Relaxed point defects in LiZnTe2Cu (P3m1)

Each is one defect in a periodic cell, named by the atoms that it adds and removes. Nearby atoms may have rearranged, and its site needn't be the most stable one. Unless it was free, the lattice is the bulk crystal's, which may come from another functional.

One interstitial H atom (Cu10HLi10Te20Zn10, charge +1), loosely relaxed in r2SCAN+rVV10:
51
Lattice="6.3536 3.6682 7.168 -4.2357 7.3365 7.168 -4.2357 -7.3365 7.168" pbc="T T T"
Cu -2.079 1.14 4.45
H 1.234 1.339 5.33
Te -2.03 -1.273 5.489
Te 4.348 2.411 5.54
Te -0.124 2.5 5.549
Li -2.06 -3.701 6.94
Li 0.084 -0.143 6.992
Li 2.192 3.669 6.992
Li -2.516 3.79 7.274
Te -4.423 -2.305 8.906
Te -0.184 -2.323 8.95
Te 1.913 1.329 8.939
Te -0.19 4.996 8.942
Te 4.015 5.032 8.94
Te -2.317 1.336 8.953
Te -4.476 5.009 9.012
Te -2.323 -6.001 9.051
Zn -4.447 -4.742 10.006
Zn -0.191 2.541 10.035
Zn -2.282 -1.107 10.051
Zn 1.951 -1.123 10.055
Zn -4.401 2.528 10.122
Zn 3.98 2.594 10.055
Zn -2.303 6.152 10.063
Zn 1.921 6.225 10.069
Cu -4.04 -2.524 11.544
Cu 0.105 -2.523 11.617
Cu -2.055 1.143 11.65
Cu 0.138 4.757 11.606
Cu -1.613 8.22 11.577
Cu 2.211 8.46 11.642
Cu -6.209 1.046 11.71
Cu 2.228 1.084 11.69
Cu -4.148 4.783 11.673
Te 0.098 2.339 12.64
Te -6.204 -1.418 12.655
Te 2.244 -1.352 12.663
Te -2.011 -1.287 12.664
Te -4.161 2.376 12.727
Te -2.012 5.948 12.701
Te 2.179 6.039 12.681
Li 0.147 -0.097 14.043
Li -8.262 -0.111 14.131
Li -4.129 -0.084 14.064
Li 2.188 3.606 14.079
Li 0.033 7.279 14.126
Li -1.966 3.496 14.165
Te -2.303 1.327 16.131
Te -0.172 5 16.167
Zn -0.174 2.543 17.217
Zn -4.362 2.586 17.231

One interstitial H atom (Cu10HLi10Te20Zn10, charge -1), loosely relaxed in r2SCAN+rVV10:
51
Lattice="6.3536 3.6682 7.168 -4.2357 7.3365 7.168 -4.2357 -7.3365 7.168" pbc="T T T"
Zn -0.039 2.405 3.344
Cu 2.158 1.114 4.544
Cu -2.029 1.157 4.62
Te -1.95 -1.345 5.449
Te 4.302 2.381 5.559
Te 0.096 1.993 5.965
Li -1.982 3.613 6.991
Li 2.152 3.649 6.973
Li 0.212 -0.46 7.087
Li -2.378 -3.527 7.235
Te -4.325 -1.741 8.46
Te -2.217 1.427 8.933
Te -4.286 5.004 8.902
Te -2.262 -5.933 9.04
Te 2.048 1.381 9.038
Te -0.042 5.125 8.99
Te -0.152 -2.341 9.097
Te 4.237 5.099 9.077
Zn -2.365 -1.081 10.027
Zn -0.139 2.645 9.966
Zn 4.212 2.583 10.018
Zn -2.212 6.256 10.043
Zn 1.966 -1.087 10.148
Zn -4.326 2.526 10.112
Zn 2.091 6.283 10.092
H -4.09 -3.362 10.586
Cu -6.153 1.091 11.645
Cu -2.233 1.146 11.585
Cu -4.058 4.817 11.56
Cu 2.172 8.559 11.598
Cu 2.295 1.023 11.7
Cu 0.19 4.713 11.71
Cu 0.122 -2.49 11.817
Cu -4.051 -2.904 12.164
Te -6.157 -1.394 12.538
Te 0.057 2.24 12.551
Te -2.05 -1.289 12.656
Te -1.939 5.972 12.653
Te 2.196 6.144 12.702
Te 2.29 -1.391 12.751
Te -4.209 2.467 12.756
Li 2.202 3.631 13.616
Li -8.223 -0.226 14.009
Li -4.143 -0.024 14.041
Li -1.901 3.538 14.081
Li 0.302 -0.086 14.239
Li 0.005 7.329 14.206
Te -2.211 1.37 16.096
Te -0.189 5.138 16.158
Zn -0.004 2.603 17.093
Zn -4.309 2.507 17.272

One interstitial H atom (Cu10HLi10Te20Zn10, atomic moments summing to 0.7 μB), loosely relaxed in r2SCAN+rVV10:
51
Lattice="6.3536 3.6682 7.168 -4.2357 7.3365 7.168 -4.2357 -7.3365 7.168" pbc="T T T"
Zn -0.303 2.595 3.123
Cu -2.06 1.084 4.489
Cu 2.608 0.906 4.684
Te -1.963 -1.324 5.51
H 1.465 1.569 5.509
Te -0.559 2.748 5.763
Li 0.322 0.243 6.341
Li 2.105 3.131 6.402
Li -2.05 -3.795 7.014
Li -2.741 3.967 7.09
Te -0.17 -2.314 8.937
Te 1.918 1.326 8.913
Te -0.203 5.026 8.877
Te -4.411 -2.348 8.965
Te -2.346 1.311 9.012
Te 4.061 5.009 8.973
Te -4.464 5.015 9.067
Te -2.386 -5.956 9.287
Zn -0.204 2.552 9.949
Zn 1.955 -1.113 10.05
Zn 1.921 6.167 10.029
Zn -2.259 -1.126 10.088
Zn -4.397 2.518 10.147
Zn 3.946 2.588 10.069
Zn -2.243 6.156 10.116
Cu 0.089 4.727 11.488
Cu 0.167 -2.602 11.58
Cu -4.126 -2.481 11.611
Cu 2.259 1.137 11.634
Cu -6.305 1.209 11.637
Cu 2.386 8.351 11.579
Cu -2.047 1.001 11.717
Cu -4.095 4.718 11.688
Te 0.093 2.332 12.583
Te 2.097 5.953 12.65
Te -1.97 -1.454 12.7
Te 2.176 -1.253 12.684
Te -6.263 -1.191 12.656
Te -1.971 5.84 12.732
Te 0.364 9.687 12.681
Te -4.158 2.313 12.761
Li -4.012 -0.179 14.035
Li 0.032 -0.04 14.131
Li 2.26 3.512 14.089
Li -1.969 3.443 14.16
Li -0.01 7.291 14.162
Li -8.299 0.095 14.291
Te -2.29 1.314 16.116
Te -0.168 5.02 16.129
Zn -4.35 2.597 17.227
Zn -0.152 2.569 17.202
